Relaxed structures from a DFT study of a Si vacancy near the interface of pseudomorphic Si0.5Ge0.5 on Si(001)

They can include metastable forms and reference structures, such as a clean host or a free molecule. Learned potentials proposed many of the starting structures, and made any amorphous part.

A periodic cell (Ge60Si179, charge -1, net moment 1 μB), relaxed in r2SCAN:
239
Lattice="12.174 0 0 0 12.174 0 0 0 33.1968" pbc="T T T"
Ge 7.914 0.598 0.695
Si 11.595 1.822 0.678
Si 3.048 3.024 0.737
Si 6.679 4.267 0.676
Ge 10.35 5.475 0.671
Ge 1.837 6.673 0.721
Si 5.471 7.965 0.692
Ge 9.121 9.165 0.705
Ge 0.631 10.313 0.705
Si 4.271 11.573 0.731
Ge 0.022 0.022 2.118
Si 3.649 1.208 2.121
Ge 7.247 2.453 2.116
Ge 10.993 3.63 2.107
Si 2.41 4.817 2.121
Ge 6.072 6.108 2.062
Ge 9.782 7.318 2.137
Si 1.224 8.498 2.132
Si 4.89 9.762 2.104
Si 8.478 10.963 2.133
Si 1.856 0.615 3.526
Si 5.438 1.794 3.529
Ge 9.121 3.045 3.531
Si 0.619 4.259 3.532
Ge 4.223 5.477 3.512
Ge 7.893 6.732 3.538
Si 11.629 7.882 3.529
Ge 3.051 9.15 3.52
Si 6.676 10.365 3.521
Ge 10.312 11.559 3.518
Si 0.011 6.065 4.902
Si 3.634 7.305 4.916
Si 7.271 8.564 4.91
Ge 10.979 9.701 4.92
Si 2.452 11.003 4.92
Si 6.066 12.172 4.915
Ge 9.71 1.212 5.003
Ge 1.208 2.426 4.958
Ge 4.847 3.619 4.958
Ge 8.483 4.873 4.977
Si 7.834 0.618 6.343
Ge 1.828 6.661 6.33
Ge 5.456 7.908 6.309
Ge 9.104 9.092 6.338
Si 4.248 11.598 6.297
Si 11.557 1.813 6.392
Si 3.018 3.056 6.383
Si 6.67 4.222 6.369
Ge 10.378 5.479 6.363
Ge 0.628 10.417 6.353
Si 7.24 2.415 7.735
Si 10.968 3.625 7.744
Ge 4.825 9.779 7.725
Ge 8.526 10.988 7.742
Si 12.154 0.033 7.807
Ge 3.63 1.214 7.767
Si 2.439 4.849 7.769
Ge 6.061 6.053 7.77
Si 9.697 7.28 7.775
Ge 1.18 8.521 7.76
Ge 9.104 3.016 9.099
Si 7.898 6.693 9.144
Si 1.788 0.62 9.188
Si 5.459 1.866 9.166
Ge 0.601 4.237 9.182
Si 4.222 5.444 9.171
Ge 11.499 7.9 9.204
Ge 3.004 9.157 9.209
Ge 6.675 10.371 9.172
Si 10.351 11.542 9.17
Ge 8.483 4.868 10.541
Ge 6.075 0.063 10.599
Ge 9.704 1.182 10.575
Si 1.227 2.414 10.604
Si 4.805 3.64 10.559
Si 12.169 6.072 10.59
Ge 3.634 7.263 10.604
Ge 7.287 8.498 10.586
Si 10.879 9.742 10.589
Si 2.359 11.001 10.574
Si 7.902 0.62 12.033
Ge 11.559 1.809 12.009
Si 3.019 3.048 11.982
Ge 6.637 4.216 11.981
Ge 10.332 5.481 11.983
Si 1.787 6.638 11.983
Si 5.467 7.887 11.99
Si 9.091 9.161 12.003
Ge 0.535 10.373 11.983
Ge 4.18 11.607 11.979
Si 3.613 1.262 13.386
Si 7.291 2.417 13.413
Si 2.391 4.85 13.381
Ge 6.027 6.079 13.432
Ge 9.633 7.306 13.426
Ge 1.181 8.48 13.364
Ge 4.858 9.73 13.363
Si 8.531 10.979 13.38
Si 12.09 12.164 13.445
Ge 10.895 3.645 13.463
Ge 1.784 0.622 14.77
Ge 5.442 1.836 14.819
Si 0.593 4.271 14.781
Si 4.177 5.457 14.796
Ge 11.504 7.933 14.828
Ge 3.031 9.081 14.809
Ge 6.715 10.38 14.789
Si 10.275 11.583 14.836
Si 9.032 3.051 14.853
Si 7.849 6.596 14.874
Si 6.072 0.003 16.229
Ge 1.152 2.464 16.218
Si 4.824 3.701 16.197
Ge 12.12 6.048 16.226
Si 3.621 7.25 16.206
Ge 7.29 8.489 16.202
Si 10.919 9.786 16.205
Ge 2.421 10.959 16.217
Ge 9.573 1.224 16.3
Si 8.365 4.769 16.313
Si 11.488 1.828 17.608
Si 3.041 3.048 17.562
Si 10.243 5.41 17.59
Si 1.808 6.685 17.589
Si 5.43 7.901 17.57
Si 9.139 9.128 17.575
Si 0.567 10.36 17.58
Si 4.275 11.593 17.584
Si 7.703 0.666 17.793
Si 6.544 4.065 17.763
Si 0.062 0.037 18.936
Si 3.913 1.334 18.911
Si 2.392 4.851 18.937
Si 6.045 6.07 18.9
Si 9.722 7.286 18.925
Si 1.209 8.53 18.923
Si 4.889 9.755 18.923
Si 8.532 10.953 18.929
Si 10.77 3.588 18.985
Si 6.346 2.113 19.636
Si 1.986 0.67 20.224
Si 8.856 2.918 20.301
Si 0.527 4.227 20.269
Si 4.244 5.476 20.286
Si 7.886 6.669 20.27
Si 11.563 7.898 20.277
Si 3.055 9.147 20.267
Si 6.729 10.343 20.301
Si 10.385 11.583 20.282
Si 6.223 0.188 21.415
Si 5.048 3.586 21.431
Si 1.272 2.437 21.608
Si 8.525 4.844 21.628
Si 0.009 6.075 21.632
Si 3.661 7.318 21.629
Si 7.324 8.505 21.636
Si 10.985 9.744 21.626
Si 2.498 11.004 21.606
Si 9.764 1.223 21.654
Si 3.179 3.036 22.862
Si 4.391 11.66 22.854
Si 7.942 0.582 22.982
Si 11.621 1.827 22.974
Si 6.704 4.266 22.973
Si 10.361 5.468 22.98
Si 1.846 6.695 22.98
Si 5.496 7.918 22.988
Si 9.157 9.126 22.988
Si 0.658 10.367 22.963
Si 0.032 0.002 24.34
Si 3.707 1.232 24.285
Si 7.336 2.431 24.323
Si 10.993 3.647 24.335
Si 2.511 4.845 24.279
Si 6.1 6.088 24.345
Si 9.764 7.299 24.344
Si 1.247 8.535 24.33
Si 4.919 9.805 24.274
Si 8.547 10.948 24.353
Si 1.878 0.621 25.667
Si 5.51 1.831 25.685
Si 9.159 3.039 25.693
Si 0.669 4.257 25.663
Si 4.283 5.478 25.698
Si 7.936 6.692 25.701
Si 11.595 7.92 25.697
Si 3.092 9.166 25.656
Si 6.717 10.346 25.699
Si 10.377 11.565 25.702
Si 1.255 2.438 27.043
Si 0.043 6.084 27.04
Si 3.676 7.326 27.033
Si 2.467 10.97 27.04
Si 6.108 0.004 27.054
Si 9.764 1.217 27.064
Si 4.896 3.65 27.058
Si 8.549 4.863 27.06
Si 7.32 8.518 27.061
Si 10.98 9.741 27.067
Si 7.93 0.609 28.422
Si 11.599 1.831 28.413
Si 3.07 3.048 28.421
Si 6.72 4.255 28.425
Si 10.382 5.476 28.41
Si 1.855 6.714 28.411
Si 5.493 7.907 28.416
Si 9.145 9.133 28.424
Si 0.641 10.36 28.411
Si 4.282 11.57 28.418
Si 0.031 0.007 29.782
Si 3.666 1.219 29.785
Si 7.316 2.428 29.794
Si 10.983 3.652 29.782
Si 2.46 4.882 29.777
Si 6.096 6.08 29.784
Si 9.752 7.3 29.778
Si 1.237 8.536 29.78
Si 4.883 9.735 29.773
Si 8.533 10.961 29.79
Si 9.149 3.039 31.145
Si 0.638 4.261 31.143
Si 7.917 6.695 31.145
Si 11.576 7.922 31.134
Si 3.063 9.135 31.149
Si 6.697 10.349 31.145
Si 10.371 11.576 31.137
Si 1.851 0.609 31.162
Si 5.48 1.828 31.16
Si 4.275 5.48 31.162
Si 9.776 1.222 32.513
Si 1.245 2.438 32.527
Si 4.854 3.647 32.536
Si 8.496 4.854 32.499
Si 0.015 6.094 32.481
Si 3.677 7.318 32.519
Si 7.288 8.521 32.507
Si 10.964 9.748 32.492
Si 2.479 10.958 32.526
Si 6.064 12.163 32.513

A periodic cell (Ge60Si179, charge -1, net moment 1 μB), relaxed in r2SCAN:
239
Lattice="12.174 0 0 0 12.174 0 0 0 33.1968" pbc="T T T"
Ge 7.908 0.597 0.699
Si 11.588 1.821 0.685
Si 3.043 3.022 0.739
Si 6.672 4.266 0.68
Ge 10.343 5.473 0.676
Ge 1.832 6.672 0.726
Si 5.465 7.964 0.697
Ge 9.115 9.164 0.711
Ge 0.626 10.313 0.71
Si 4.266 11.573 0.734
Ge 0.022 0.023 2.12
Si 3.651 1.208 2.121
Ge 7.249 2.454 2.117
Ge 10.994 3.63 2.109
Si 2.413 4.818 2.12
Ge 6.074 6.109 2.062
Ge 9.783 7.318 2.138
Si 1.226 8.499 2.133
Si 4.891 9.763 2.104
Si 8.479 10.964 2.134
Si 1.861 0.616 3.522
Si 5.443 1.794 3.526
Ge 9.124 3.045 3.53
Si 0.624 4.261 3.528
Ge 4.228 5.477 3.509
Ge 7.897 6.731 3.535
Si 11.633 7.883 3.526
Ge 3.055 9.151 3.517
Si 6.68 10.365 3.518
Ge 10.316 11.56 3.517
Si 6.079 0.001 4.909
Ge 1.222 2.43 4.949
Si 0.021 6.068 4.896
Si 3.646 7.307 4.909
Si 7.283 8.565 4.904
Ge 10.989 9.704 4.914
Si 2.464 11.006 4.912
Ge 9.722 1.215 4.999
Ge 4.86 3.62 4.952
Ge 8.494 4.875 4.973
Si 7.848 0.62 6.336
Ge 1.842 6.663 6.318
Ge 5.472 7.906 6.298
Ge 9.117 9.095 6.329
Ge 0.642 10.422 6.339
Si 4.264 11.599 6.285
Si 11.574 1.821 6.381
Si 3.034 3.057 6.372
Si 6.683 4.222 6.362
Ge 10.391 5.481 6.354
Si 7.261 2.418 7.727
Si 10.989 3.631 7.733
Ge 1.202 8.527 7.74
Ge 4.85 9.78 7.707
Ge 8.548 10.993 7.732
Si 0.006 0.043 7.788
Ge 3.655 1.217 7.751
Si 2.46 4.853 7.753
Ge 6.08 6.054 7.761
Si 9.716 7.284 7.762
Ge 9.128 3.021 9.088
Si 7.92 6.695 9.129
Si 10.382 11.554 9.146
Si 1.817 0.621 9.167
Si 5.481 1.867 9.153
Ge 0.626 4.245 9.165
Si 4.241 5.447 9.158
Ge 11.524 7.909 9.181
Ge 3.032 9.155 9.182
Ge 6.696 10.374 9.156
Si 4.832 3.645 10.543
Ge 8.517 4.875 10.527
Si 2.4 10.997 10.543
Ge 6.101 0.065 10.584
Ge 9.737 1.186 10.558
Si 1.263 2.419 10.575
Si 0.033 6.087 10.567
Ge 3.656 7.268 10.586
Ge 7.312 8.501 10.565
Si 10.919 9.758 10.557
Ge 0.587 10.362 11.95
Si 7.932 0.623 12.011
Ge 11.606 1.808 11.976
Si 3.046 3.054 11.964
Ge 6.667 4.226 11.959
Ge 10.377 5.496 11.955
Si 1.816 6.649 11.977
Si 5.487 7.895 11.967
Si 9.128 9.184 11.954
Ge 4.207 11.607 11.961
Ge 4.889 9.734 13.349
Si 3.639 1.265 13.361
Si 7.33 2.426 13.38
Ge 10.966 3.655 13.416
Si 2.43 4.857 13.367
Ge 6.056 6.091 13.404
Ge 9.688 7.346 13.368
Ge 1.217 8.488 13.369
Si 8.559 10.977 13.351
Si 12.157 12.154 13.396
Ge 1.82 0.627 14.761
Ge 5.472 1.836 14.776
Si 9.105 3.066 14.775
Si 0.643 4.27 14.778
Si 4.215 5.458 14.783
Si 7.902 6.664 14.787
Ge 11.532 7.939 14.826
Ge 3.071 9.092 14.817
Ge 6.74 10.392 14.773
Si 10.349 11.557 14.754
Si 6.146 0.037 16.203
Ge 9.688 1.206 16.158
Ge 1.22 2.47 16.233
Si 4.898 3.698 16.168
Si 8.455 4.848 16.163
Ge 12.155 6.046 16.22
Si 3.655 7.244 16.202
Ge 7.315 8.498 16.189
Si 10.942 9.796 16.196
Ge 2.471 10.98 16.228
Si 7.835 0.833 17.626
Si 11.51 1.837 17.581
Si 3.125 3.058 17.574
Si 6.741 4.054 17.571
Si 10.254 5.428 17.563
Si 1.835 6.682 17.586
Si 5.471 7.852 17.573
Si 9.138 9.183 17.578
Si 0.593 10.371 17.575
Si 4.353 11.601 17.582
Si 0.062 0.046 18.933
Si 2.377 4.831 18.939
Si 6.09 5.963 18.865
Si 9.711 7.302 18.905
Si 1.213 8.527 18.918
Si 4.905 9.729 18.912
Si 8.513 11.073 18.872
Si 3.944 1.315 18.951
Si 10.661 3.558 18.955
Si 1.977 0.667 20.246
Si 0.459 4.204 20.247
Si 5.951 1.988 20.286
Si 8.658 2.87 20.288
Si 4.249 5.447 20.273
Si 7.876 6.662 20.259
Si 11.549 7.898 20.265
Si 3.058 9.141 20.264
Si 6.736 10.368 20.269
Si 10.363 11.595 20.269
Si 6.144 0.036 21.629
Si 9.687 1.216 21.643
Si 1.216 2.434 21.613
Si 4.922 3.647 21.642
Si 8.466 4.826 21.627
Si 12.149 6.062 21.619
Si 3.656 7.298 21.615
Si 7.307 8.514 21.614
Si 10.952 9.743 21.612
Si 2.462 10.98 21.616
Si 11.553 1.824 22.969
Si 3.054 3.044 22.968
Si 10.322 5.447 22.971
Si 1.821 6.684 22.967
Si 5.479 7.92 22.984
Si 9.133 9.117 22.984
Si 0.614 10.357 22.964
Si 4.287 11.593 22.971
Si 7.931 0.563 23.053
Si 6.679 4.299 23.052
Si 3.65 1.224 24.343
Si 10.959 3.644 24.345
Si 2.445 4.87 24.337
Si 9.734 7.285 24.339
Si 1.216 8.521 24.326
Si 4.877 9.753 24.336
Si 12.163 12.171 24.337
Si 7.306 2.432 24.362
Si 6.078 6.12 24.389
Si 8.531 10.917 24.39
Si 1.819 0.611 25.698
Si 5.475 1.827 25.714
Si 9.136 3.037 25.718
Si 0.614 4.263 25.701
Si 4.25 5.486 25.724
Si 7.919 6.703 25.729
Si 11.565 7.908 25.696
Si 3.044 9.135 25.691
Si 6.69 10.333 25.727
Si 10.358 11.552 25.726
Si 9.743 1.211 27.08
Si 1.219 2.438 27.066
Si 4.869 3.653 27.076
Si 8.525 4.864 27.079
Si 0.002 6.089 27.068
Si 3.641 7.314 27.072
Si 7.304 8.518 27.094
Si 10.963 9.727 27.08
Si 2.433 10.957 27.058
Si 6.083 12.172 27.073
Si 7.909 0.606 28.435
Si 11.572 1.827 28.435
Si 3.043 3.045 28.434
Si 6.696 4.255 28.439
Si 10.352 5.478 28.436
Si 1.822 6.704 28.438
Si 5.47 7.903 28.436
Si 9.131 9.133 28.445
Si 0.617 10.347 28.431
Si 4.255 11.563 28.429
Si 0.014 0.001 29.795
Si 3.648 1.216 29.794
Si 7.299 2.427 29.804
Si 10.963 3.651 29.8
Si 2.438 4.875 29.795
Si 6.078 6.078 29.8
Si 9.733 7.301 29.8
Si 1.219 8.531 29.802
Si 4.866 9.734 29.787
Si 8.521 10.962 29.804
Si 1.837 0.604 31.171
Si 5.465 1.825 31.166
Si 9.132 3.037 31.157
Si 0.621 4.255 31.158
Si 4.258 5.477 31.173
Si 7.899 6.694 31.16
Si 11.561 7.919 31.151
Si 3.05 9.132 31.162
Si 6.684 10.348 31.153
Si 10.358 11.575 31.151
Si 9.768 1.222 32.522
Si 1.236 2.434 32.535
Si 4.846 3.645 32.541
Si 8.486 4.854 32.508
Si 0.007 6.091 32.492
Si 3.669 7.316 32.527
Si 7.278 8.523 32.516
Si 10.955 9.748 32.503
Si 2.472 10.957 32.533
Si 6.056 12.164 32.518

A periodic cell (Ge60Si179, charge +2), relaxed in r2SCAN:
239
Lattice="12.174 0 0 0 12.174 0 0 0 33.1968" pbc="T T T"
Ge 7.905 0.604 0.695
Si 11.586 1.828 0.679
Si 3.042 3.031 0.735
Si 6.671 4.273 0.677
Ge 10.342 5.479 0.671
Ge 1.829 6.678 0.719
Si 5.461 7.972 0.693
Ge 9.112 9.171 0.705
Ge 0.623 10.319 0.704
Si 4.263 11.581 0.73
Ge 0.02 0.031 2.113
Si 3.648 1.217 2.115
Ge 7.246 2.461 2.112
Ge 10.993 3.639 2.104
Si 2.41 4.826 2.115
Ge 6.07 6.118 2.057
Ge 9.781 7.327 2.131
Si 1.223 8.506 2.125
Si 4.887 9.771 2.099
Si 8.474 10.971 2.129
Si 1.858 0.622 3.514
Si 5.441 1.8 3.519
Ge 9.125 3.05 3.521
Si 0.625 4.266 3.523
Ge 4.228 5.483 3.501
Ge 7.897 6.737 3.527
Si 11.632 7.888 3.517
Ge 3.052 9.156 3.509
Si 6.677 10.37 3.512
Ge 10.314 11.566 3.505
Si 6.074 0.006 4.901
Ge 1.218 2.434 4.943
Ge 4.858 3.628 4.943
Si 0.021 6.077 4.89
Si 3.643 7.314 4.9
Si 7.282 8.572 4.896
Ge 10.986 9.712 4.903
Si 2.46 11.011 4.903
Ge 9.72 1.221 4.99
Ge 8.493 4.881 4.964
Si 7.846 0.624 6.324
Ge 10.393 5.484 6.345
Ge 1.843 6.67 6.314
Ge 5.471 7.91 6.287
Ge 9.121 9.097 6.32
Ge 0.639 10.426 6.33
Si 4.259 11.605 6.276
Si 11.572 1.82 6.373
Si 3.032 3.063 6.361
Si 6.683 4.227 6.351
Ge 3.649 1.223 7.742
Si 7.258 2.422 7.715
Si 10.988 3.634 7.723
Si 2.461 4.858 7.744
Ge 6.08 6.061 7.748
Ge 1.2 8.537 7.736
Ge 4.845 9.785 7.694
Ge 8.545 10.996 7.719
Si 0.002 0.042 7.785
Si 9.72 7.287 7.754
Si 5.478 1.871 9.139
Ge 9.128 3.02 9.072
Si 4.242 5.453 9.145
Si 7.921 6.701 9.117
Ge 6.695 10.374 9.139
Si 10.377 11.548 9.14
Si 1.815 0.628 9.161
Ge 0.627 4.246 9.156
Ge 11.528 7.91 9.183
Ge 3.031 9.168 9.179
Ge 9.735 1.187 10.543
Si 4.832 3.65 10.528
Ge 8.512 4.875 10.508
Si 2.4 11.014 10.544
Ge 6.102 0.066 10.564
Si 1.256 2.427 10.573
Si 0.04 6.081 10.562
Ge 3.653 7.276 10.57
Ge 7.309 8.507 10.553
Si 10.909 9.752 10.562
Ge 6.665 4.229 11.945
Ge 10.366 5.495 11.942
Si 5.483 7.904 11.949
Ge 0.582 10.374 11.94
Si 7.935 0.612 11.99
Ge 11.593 1.812 11.973
Si 3.052 3.06 11.957
Si 1.827 6.645 11.973
Si 9.111 9.181 11.962
Ge 4.223 11.62 11.957
Si 7.337 2.42 13.349
Ge 1.211 8.489 13.338
Ge 4.878 9.735 13.337
Si 3.65 1.284 13.36
Ge 10.951 3.671 13.413
Si 2.441 4.848 13.368
Ge 6.046 6.096 13.381
Ge 9.687 7.329 13.369
Si 8.556 10.984 13.355
Si 12.158 12.166 13.388
Ge 1.841 0.628 14.743
Ge 5.511 1.858 14.785
Si 9.064 3.073 14.788
Si 0.636 4.283 14.765
Si 4.245 5.45 14.805
Si 7.868 6.648 14.8
Ge 11.525 7.953 14.803
Ge 3.057 9.081 14.79
Ge 6.729 10.386 14.762
Si 10.355 11.569 14.754
Ge 9.749 1.242 16.15
Si 6.092 0.017 16.187
Ge 1.282 2.492 16.183
Si 5.036 3.731 16.199
Si 8.359 4.824 16.18
Ge 12.122 6.061 16.183
Si 3.628 7.239 16.185
Ge 7.299 8.496 16.182
Si 10.935 9.797 16.182
Ge 2.444 10.955 16.194
Si 7.883 0.689 17.549
Si 10.207 5.446 17.549
Si 11.589 1.861 17.567
Si 3.194 3.088 17.56
Si 1.81 6.683 17.576
Si 5.461 7.816 17.551
Si 9.132 9.172 17.556
Si 0.579 10.362 17.562
Si 4.304 11.55 17.563
Si 12.171 0.022 18.914
Si 3.675 1.215 18.91
Si 7.275 2.518 18.924
Si 10.938 3.67 18.915
Si 2.45 4.865 18.922
Si 6.113 5.993 18.913
Si 9.728 7.322 18.902
Si 1.204 8.527 18.908
Si 4.878 9.693 18.912
Si 8.505 11.005 18.916
Si 1.831 0.623 20.264
Si 5.473 1.86 20.272
Si 9.113 3.082 20.272
Si 0.606 4.268 20.266
Si 4.277 5.457 20.275
Si 7.916 6.68 20.255
Si 11.56 7.911 20.268
Si 3.038 9.131 20.264
Si 6.693 10.347 20.262
Si 10.34 11.591 20.268
Si 6.094 0.005 21.625
Si 9.718 1.227 21.632
Si 1.211 2.443 21.628
Si 0.002 6.092 21.632
Si 3.663 7.315 21.627
Si 7.294 8.521 21.626
Si 10.948 9.746 21.619
Si 2.434 10.967 21.622
Si 4.861 3.655 21.664
Si 8.526 4.888 21.655
Si 7.905 0.618 22.996
Si 11.556 1.843 22.986
Si 3.027 3.051 23.004
Si 6.695 4.272 23.005
Si 10.358 5.49 23.005
Si 1.832 6.698 22.986
Si 5.479 7.918 22.992
Si 9.131 9.129 22.983
Si 0.604 10.358 22.979
Si 4.256 11.581 22.982
Si 12.162 0.007 24.344
Si 1.217 8.534 24.343
Si 4.869 9.754 24.346
Si 8.514 10.957 24.349
Si 3.644 1.225 24.355
Si 7.301 2.443 24.362
Si 10.956 3.66 24.361
Si 2.429 4.881 24.36
Si 6.085 6.097 24.363
Si 9.741 7.315 24.359
Si 1.816 0.62 25.71
Si 5.472 1.834 25.715
Si 9.129 3.049 25.719
Si 0.605 4.274 25.721
Si 4.257 5.487 25.718
Si 7.915 6.704 25.719
Si 11.569 7.927 25.715
Si 3.04 9.143 25.704
Si 6.692 10.354 25.712
Si 10.343 11.57 25.71
Si 6.081 0.008 27.073
Si 9.735 1.222 27.078
Si 1.214 2.447 27.076
Si 4.867 3.66 27.077
Si 8.52 4.875 27.081
Si 12.169 6.101 27.081
Si 3.645 7.317 27.07
Si 7.301 8.53 27.077
Si 10.953 9.75 27.079
Si 2.427 10.968 27.068
Si 7.905 0.615 28.436
Si 11.566 1.833 28.436
Si 3.042 3.054 28.437
Si 6.693 4.264 28.44
Si 10.344 5.487 28.441
Si 1.824 6.712 28.438
Si 5.472 7.917 28.431
Si 9.124 9.142 28.439
Si 0.609 10.362 28.434
Si 4.254 11.574 28.431
Si 0.008 0.014 29.8
Si 3.647 1.227 29.796
Si 7.295 2.437 29.804
Si 10.956 3.659 29.799
Si 2.436 4.884 29.796
Si 6.076 6.091 29.796
Si 9.726 7.313 29.799
Si 1.213 8.541 29.798
Si 4.862 9.744 29.785
Si 8.515 10.97 29.802
Si 11.557 7.927 31.147
Si 1.834 0.615 31.17
Si 5.464 1.835 31.166
Si 9.129 3.045 31.157
Si 0.618 4.262 31.155
Si 4.257 5.487 31.169
Si 7.896 6.704 31.158
Si 3.046 9.142 31.157
Si 6.68 10.358 31.152
Si 10.352 11.582 31.15
Si 6.052 -0.001 32.516
Si 9.762 1.231 32.521
Si 1.234 2.445 32.533
Si 4.843 3.656 32.538
Si 8.482 4.864 32.505
Si 0.002 6.099 32.487
Si 3.664 7.326 32.522
Si 7.273 8.532 32.513
Si 10.951 9.756 32.5
Si 2.468 10.967 32.53
